Relaxed structures from a DFT study of CH3O adsorbed on Si-terminated Mo5Si3(110)

They can include metastable forms and reference structures, such as a clean host or a free molecule. Learned potentials proposed many of the starting structures, and made any amorphous part.

A slab (CH3Mo30OSi24), relaxed in rev-vdW-DF2 with the first 21 atoms held:
59
Lattice="10.0396 0 0 -0.743 10.012 0 0 0 22.5" pbc="T T F"
Si 9.141 0.834 6
Si 7.344 2.503 6
Si 5.547 4.172 6
Si 3.75 5.84 6
Si 1.953 7.509 6
Si 0.156 9.178 6
Mo 6.842 0.161 7.01
Mo 1.4 1.508 7.01
Mo 3.248 3.498 7.01
Mo 7.846 4.845 7.01
Mo -0.346 6.835 7.01
Mo 4.251 8.183 7.01
Si 4.121 0.834 7.129
Si 0.527 4.172 7.129
Si 6.973 7.509 7.129
Mo 8.93 2.409 8.058
Mo 5.758 2.597 8.058
Mo 5.335 5.746 8.058
Mo 2.164 5.935 8.058
Mo 1.741 9.083 8.058
Mo 8.61 9.272 8.058
Mo 5.001 0.017 9.426
Si 0.772 0.826 9.382
Si 7.472 0.836 9.38
Mo 3.241 1.652 9.428
Mo 1.416 3.347 9.407
Si 3.881 4.175 9.382
Si 7.224 4.176 9.39
Mo -0.361 4.997 9.443
Si 0.276 7.504 9.39
Si 3.624 7.505 9.38
Mo 6.085 8.334 9.402
Mo 7.862 6.683 9.45
Mo 8.931 2.448 10.738
Mo 5.762 2.597 10.727
Mo 2.125 5.931 10.738
Mo 1.742 9.08 10.728
Mo 5.382 5.753 10.752
Mo 8.606 9.225 10.752
Mo 6.833 0.18 11.728
Mo 1.407 1.492 11.73
Mo 3.264 3.492 11.73
Mo 4.231 8.191 11.728
Si 4.121 0.835 11.839
Si 0.623 4.083 11.772
Si 6.853 7.62 11.765
Mo 7.877 4.863 11.869
Mo -0.362 6.802 11.869
Si 9.146 0.84 12.747
Si 3.745 5.835 12.747
Si 7.344 2.488 12.782
Si 5.532 4.163 12.78
Si 1.968 7.51 12.782
Si 0.163 9.193 12.78
O 8.681 5.922 13.49
H 0.017 4.64 14.415
C 9.269 5.375 14.669
H 8.482 4.875 15.255
H -0.327 6.196 15.254

A slab (CH3Mo30OSi24), relaxed in rev-vdW-DF2 with the first 21 atoms held:
59
Lattice="10.0396 0 0 -0.743 10.012 0 0 0 22.5" pbc="T T F"
Si 9.141 0.834 6
Si 7.344 2.503 6
Si 5.547 4.172 6
Si 3.75 5.84 6
Si 1.953 7.509 6
Si 0.156 9.178 6
Mo 6.842 0.161 7.01
Mo 1.4 1.508 7.01
Mo 3.248 3.498 7.01
Mo 7.846 4.845 7.01
Mo -0.346 6.835 7.01
Mo 4.251 8.183 7.01
Si 4.121 0.834 7.129
Si 0.527 4.172 7.129
Si 6.973 7.509 7.129
Mo 8.93 2.409 8.058
Mo 5.758 2.597 8.058
Mo 5.335 5.746 8.058
Mo 2.164 5.935 8.058
Mo 1.741 9.083 8.058
Mo 8.61 9.272 8.058
Mo 5.002 0.017 9.428
Si 0.772 0.832 9.38
Si 7.47 0.842 9.382
Mo 3.242 1.651 9.426
Mo 1.415 3.347 9.402
Si 3.876 4.175 9.38
Si 7.224 4.176 9.39
Mo -0.362 4.998 9.45
Mo 7.861 6.684 9.443
Si 0.275 7.504 9.391
Si 3.618 7.506 9.382
Mo 6.084 8.334 9.407
Mo 5.759 2.601 10.729
Mo 5.375 5.75 10.738
Mo 1.738 9.083 10.728
Mo 8.608 9.232 10.738
Mo 8.934 2.454 10.751
Mo 2.118 5.928 10.752
Mo 6.835 0.174 11.731
Mo 1.412 1.488 11.728
Mo 3.269 3.488 11.728
Mo 4.236 8.19 11.73
Si 4.123 0.834 11.839
Si 0.647 4.061 11.765
Si 6.877 7.597 11.773
Mo 7.862 4.875 11.869
Mo -0.379 6.817 11.871
Si 9.138 0.829 12.746
Si 3.755 5.845 12.746
Si 7.338 2.486 12.78
Si 5.532 4.171 12.782
Si 1.967 7.518 12.78
Si 0.155 9.192 12.782
O 8.861 5.752 13.491
H 7.474 7.02 14.421
C 8.269 6.291 14.673
H 7.833 5.465 15.255
H 9.053 6.795 15.258

A slab (CH3Mo30OSi24), relaxed in rev-vdW-DF2 with the first 21 atoms held:
59
Lattice="10.0396 0 0 -0.743 10.012 0 0 0 22.5" pbc="T T F"
Si 9.141 0.834 6
Si 7.344 2.503 6
Si 5.547 4.172 6
Si 3.75 5.84 6
Si 1.953 7.509 6
Si 0.156 9.178 6
Mo 6.842 0.161 7.01
Mo 1.4 1.508 7.01
Mo 3.248 3.498 7.01
Mo 7.846 4.845 7.01
Mo -0.346 6.835 7.01
Mo 4.251 8.183 7.01
Si 4.121 0.834 7.129
Si 0.527 4.172 7.129
Si 6.973 7.509 7.129
Mo 8.93 2.409 8.058
Mo 5.758 2.597 8.058
Mo 5.335 5.746 8.058
Mo 2.164 5.935 8.058
Mo 1.741 9.083 8.058
Mo 8.61 9.272 8.058
Si 0.77 0.841 9.375
Si 7.462 0.828 9.382
Mo 3.218 1.672 9.384
Mo 1.399 3.362 9.427
Si 3.867 4.176 9.375
Si 7.222 4.169 9.378
Mo -0.36 4.995 9.43
Mo 7.849 6.696 9.433
Si 0.282 7.508 9.378
Si 3.631 7.515 9.382
Mo 6.084 8.334 9.437
Mo 4.987 0.031 9.507
Mo 8.932 2.409 10.727
Mo 5.723 2.578 10.731
Mo 5.351 5.747 10.721
Mo 2.164 5.932 10.727
Mo 1.758 9.12 10.731
Mo 8.61 9.257 10.721
Mo 1.393 1.515 11.731
Mo 3.241 3.504 11.731
Mo 7.853 4.859 11.731
Mo -0.359 6.827 11.731
Mo 6.913 0.174 11.766
Si 3.993 0.953 11.827
Si 0.525 4.174 11.838
Si 6.975 7.507 11.831
Mo 4.243 8.111 11.767
Si 7.354 2.527 12.747
Si 1.93 7.497 12.747
Si 9.161 0.83 12.787
Si 5.557 4.171 12.755
Si 3.755 5.821 12.787
Si 0.156 9.167 12.755
O 4.331 9.961 13.024
C 4.978 0.043 14.47
H 5.19 1.081 14.766
H 3.22 9.759 14.773
H 4.98 9.373 14.9

A slab (CH3Mo30OSi24), relaxed in rev-vdW-DF2 with the first 21 atoms held:
59
Lattice="10.0396 0 0 -0.743 10.012 0 0 0 22.5" pbc="T T F"
Si 9.141 0.834 6
Si 7.344 2.503 6
Si 5.547 4.172 6
Si 3.75 5.84 6
Si 1.953 7.509 6
Si 0.156 9.178 6
Mo 6.842 0.161 7.01
Mo 1.4 1.508 7.01
Mo 3.248 3.498 7.01
Mo 7.846 4.845 7.01
Mo -0.346 6.835 7.01
Mo 4.251 8.183 7.01
Si 4.121 0.834 7.129
Si 0.527 4.172 7.129
Si 6.973 7.509 7.129
Mo 8.93 2.409 8.058
Mo 5.758 2.597 8.058
Mo 5.335 5.746 8.058
Mo 2.164 5.935 8.058
Mo 1.741 9.083 8.058
Mo 8.61 9.272 8.058
Mo 5.01 0.01 9.402
Si 0.779 0.839 9.39
Si 7.47 0.838 9.38
Mo 3.232 1.661 9.45
Mo 1.416 3.346 9.444
Si 3.869 4.167 9.39
Si 7.212 4.169 9.382
Mo -0.361 4.996 9.407
Mo 7.853 6.691 9.428
Si 0.282 7.517 9.382
Si 3.622 7.507 9.38
Mo 6.093 8.326 9.426
Mo 8.969 2.413 10.738
Mo 5.332 5.746 10.728
Mo 2.163 5.895 10.738
Mo 8.61 9.276 10.728
Mo 5.712 2.59 10.752
Mo 1.745 9.13 10.752
Mo 6.863 0.152 11.728
Mo 7.83 4.851 11.73
Mo -0.353 6.851 11.73
Mo 4.262 8.162 11.728
Si 4.242 0.722 11.764
Si 0.432 4.26 11.774
Si 6.974 7.508 11.839
Mo 1.415 1.54 11.869
Mo 3.217 3.48 11.87
Si 7.349 2.507 12.747
Si 1.949 7.504 12.747
Si 9.127 0.834 12.783
Si 5.562 4.18 12.78
Si 3.749 5.855 12.782
Si 0.149 9.162 12.78
O 2.418 2.415 13.49
H 1.033 3.681 14.423
C 1.831 2.956 14.673
H 1.4 2.13 15.259
H 2.616 3.463 15.254
